Relaxed surfaces of LiCa3Ga3 (C2/m)

Miller indices refer to the conventional cell with roughly a = 10.5 Å, b = 4.5 Å, c = 14.8 Å, beta = 110.0°. A slab's termination, or an adsorbate's site, needn't be the most stable one. Unless it was free, the lattice is the bulk crystal's, which may come from another functional.

A (10-1) slab (18 Ca, 18 Ga and 6 Li atoms), relaxed in PBEsol:
42
Lattice="4.5677 0 0 0 14.9454 0 0 0 29.8368" pbc="T T F"
Li 2.284 7.686 7.447
Ca 0 10.728 7.56
Ga 2.284 12.312 8.852
Ca 0 14.542 8.878
Ga 2.284 5.597 9.107
Ga 2.284 9.72 9.339
Ca 0 7.571 9.854
Ca 0 3.638 10.2
Ga 2.284 1.369 10.418
Ga 2.284 13.815 10.897
Ca 0 11.523 10.954
Ga 2.284 5.792 11.516
Li 2.284 3.295 12.333
Ca 0 0.502 12.373
Ca 2.284 8.742 12.494
Li 0 5.878 12.643
Ga 0 3.403 13.696
Ca 2.284 12.624 13.83
Ga 0 10.365 13.887
Ga 0 7.885 14.479
Ca 2.284 5.642 14.689
Ca 2.284 1.644 15.148
Ga 0 14.347 15.357
Ca 2.284 9.607 16.007
Ga 0 11.867 15.95
Ga 0 3.883 16.141
Li 0 1.408 17.194
Ca 2.284 13.49 17.342
Li 2.284 3.991 17.504
Ca 0 6.784 17.463
Ga 2.284 1.494 18.321
Ga 2.284 8.416 18.94
Ca 0 10.708 18.883
Ga 2.284 5.917 19.419
Ca 0 3.648 19.637
Ca 0 14.66 19.983
Ga 2.284 12.511 20.498
Ga 2.284 1.69 20.73
Ca 0 7.689 20.959
Ga 2.284 9.919 20.985
Ca 0 11.504 22.277
Li 2.284 14.545 22.389

A (100) slab (18 Ca, 18 Ga and 6 Li atoms), relaxed in PBEsol:
42
Lattice="4.5677 0 0 0 14.882 0 0 0 28.585" pbc="T T F"
Li 0 8.946 7.474
Ca 2.284 3.987 7.596
Ga 0 6.345 7.598
Ca 0 12.204 8.079
Ga 2.284 10.231 8.671
Ga 0 2.353 9.093
Ca 2.284 0.311 9.204
Ca 2.284 7.15 9.45
Ga 0 4.836 9.55
Ga 2.284 12.271 10.142
Ca 0 9.857 10.867
Ca 2.284 3.254 11.146
Li 0 13.136 11.118
Ga 0 0.961 11.208
Ga 2.284 8.277 12.406
Ca 0 5.983 12.468
Li 2.284 11.058 12.575
Ca 2.284 14.309 12.798
Ga 0 12.006 13.579
Ca 0 2.159 14.118
Ga 2.284 4.321 14.093
Ga 2.284 6.836 14.492
Ca 0 8.998 14.467
Ga 0 14.032 15.006
Ca 2.284 11.73 15.787
Li 2.284 0.099 16.01
Ca 0 5.174 16.117
Ga 2.284 2.88 16.179
Ca 2.284 7.903 17.44
Ga 0 10.196 17.377
Li 0 12.903 17.467
Ca 0 1.3 17.718
Ga 2.284 13.768 18.443
Ga 0 6.321 19.035
Ca 2.284 4.007 19.135
Ca 2.284 10.846 19.381
Ga 0 8.804 19.492
Ga 2.284 0.925 19.914
Ca 0 13.835 20.506
Ga 0 4.812 20.987
Ca 2.284 7.17 20.989
Li 0 2.21 21.111

A (001) slab (6 Ca, 6 Ga and 2 Li atoms), relaxed in PBEsol with the first 4 atoms held:
14
Lattice="4.5677 0 0 2.2838 5.3052 0 0 0 26.9248" pbc="T T F"
Ga 4.568 4.657 13.003
Ca 4.568 1.514 13.072
Ga 2.284 0.737 15.115
Ca 2.284 3.863 15.181
Ca 2.284 1.919 7.705
Li 2.284 5.092 8.104
Ga 4.568 3.902 8.465
Ga 4.568 1.816 9.872
Li 2.284 0.509 10.515
Ca 2.284 3.772 10.986
Ca 4.568 1.68 17.168
Ga 4.568 4.722 17.307
Ga 2.284 1.09 19.158
Ca 2.284 4.125 19.349
